Relaxed structures: β-Al1.5In0.5O3/β-Ga2O3 on β-AlIn0.25Ga0.75O3(−201)

Each layer is strained to the substrate's lattice, and an alloy is one ordered cell. In a superlattice, the layers' middles were held while the interfaces relaxed.

A superlattice of the two layers (Al18Ga24In6O72), relaxed in r2SCAN:
120
Lattice="14.7206 0 0 0 3.021 0 5.7899 0 28.1974" pbc="T T T"
In 5.044 0 0.012
Ga 9.766 0 0.031
Al 12.452 1.51 0.041
Ga 2.221 1.51 0.072
O 13.132 0 0.978
O 10.765 1.51 1.029
O 3.176 0 1.149
O 5.817 1.51 1.193
O 8.235 0 1.32
O 0.727 1.51 1.286
Al 14.705 0 1.822
Al 7.42 1.51 1.824
Al 10.84 1.51 2.807
Al 3.396 0 2.945
O 10.087 0 3.339
O 2.629 1.51 3.431
O 12.427 1.51 3.499
O 15.033 0 3.604
O 7.283 1.51 3.608
O 4.943 0 3.802
In 8.395 0 4.678
In 13.155 0 4.714
Al 1.256 1.51 4.658
Al 5.603 1.51 4.733
O 1.914 0 5.61
O 14.323 1.51 5.742
O 6.528 0 5.802
O 9.135 1.51 5.873
O 4.215 1.51 5.967
O 11.494 0 6.09
Al 3.465 0 6.489
Al 10.701 1.51 6.58
Al 14.285 1.51 7.51
Al 6.801 0 7.602
O 13.493 0 8
O 6.051 1.51 8.123
O 15.851 1.51 8.218
O 3.737 0 8.288
O 10.663 1.51 8.348
O 8.352 0 8.481
In 11.831 0 9.376
In 16.592 0 9.413
Al 4.663 1.51 9.357
Al 9.01 1.51 9.432
O 5.323 0 10.289
O 9.953 0 10.487
O 2.983 1.51 10.483
O 12.559 1.51 10.591
O 7.637 1.51 10.659
O 14.9 0 10.751
Al 6.87 0 11.146
Al 14.146 1.51 11.284
Al 10.282 0 12.269
Al 2.846 1.51 12.267
O 16.752 0 12.771
O 9.539 1.51 12.804
O 7.09 0 12.942
O 4.449 1.51 12.898
O 11.855 0 13.112
O 14.221 1.51 13.062
Ga 8.045 1.51 14.019
Al 12.534 1.51 14.05
In 5.222 0 14.078
Ga 15.22 0 14.059
O 8.684 0 15.052
O 13.479 0 15.061
O 6.339 1.51 15.146
O 15.862 1.51 15.079
O 11.183 1.51 15.325
O 3.587 0 15.411
Ga 10.308 0 15.89
Ga 17.456 1.51 15.975
Ga 13.685 0 16.923
Ga 6.362 1.51 16.998
O 5.468 0 17.538
O 12.85 1.51 17.559
O 15.355 0 17.722
O 10.4 0 17.764
O 8.009 1.51 17.772
O 17.731 1.51 17.811
Ga 3.995 0 18.805
Ga 8.661 0 18.785
Ga 11.355 1.51 18.805
Ga 15.993 1.51 18.787
O 12.009 0 19.829
O 16.972 0 19.812
O 4.649 1.51 19.829
O 9.611 1.51 19.812
O 7.168 0 20.032
O 14.528 1.51 20.032
Ga 13.665 0 20.616
Ga 6.304 1.51 20.616
Ga 17.112 0 21.673
Ga 9.751 1.51 21.673
O 8.888 0 22.256
O 16.249 1.51 22.256
O 13.805 0 22.476
O 18.767 0 22.459
O 6.444 1.51 22.476
O 11.407 1.51 22.459
Ga 7.394 0 23.503
Ga 12.061 0 23.483
Ga 14.783 1.51 23.501
Ga 19.421 1.51 23.483
O 5.656 0 24.524
O 8.046 1.51 24.517
O 13.046 1.51 24.478
O 15.421 0 24.566
O 10.588 0 24.75
O 17.926 1.51 24.729
Ga 9.694 1.51 25.29
Ga 17.091 0 25.366
Ga 13.32 1.51 26.313
Ga 5.748 0 26.398
O 12.469 0 26.877
O 19.594 1.51 26.963
O 9.717 1.51 27.142
O 7.372 0 27.236
O 17.298 0 27.227
O 14.915 1.51 27.209
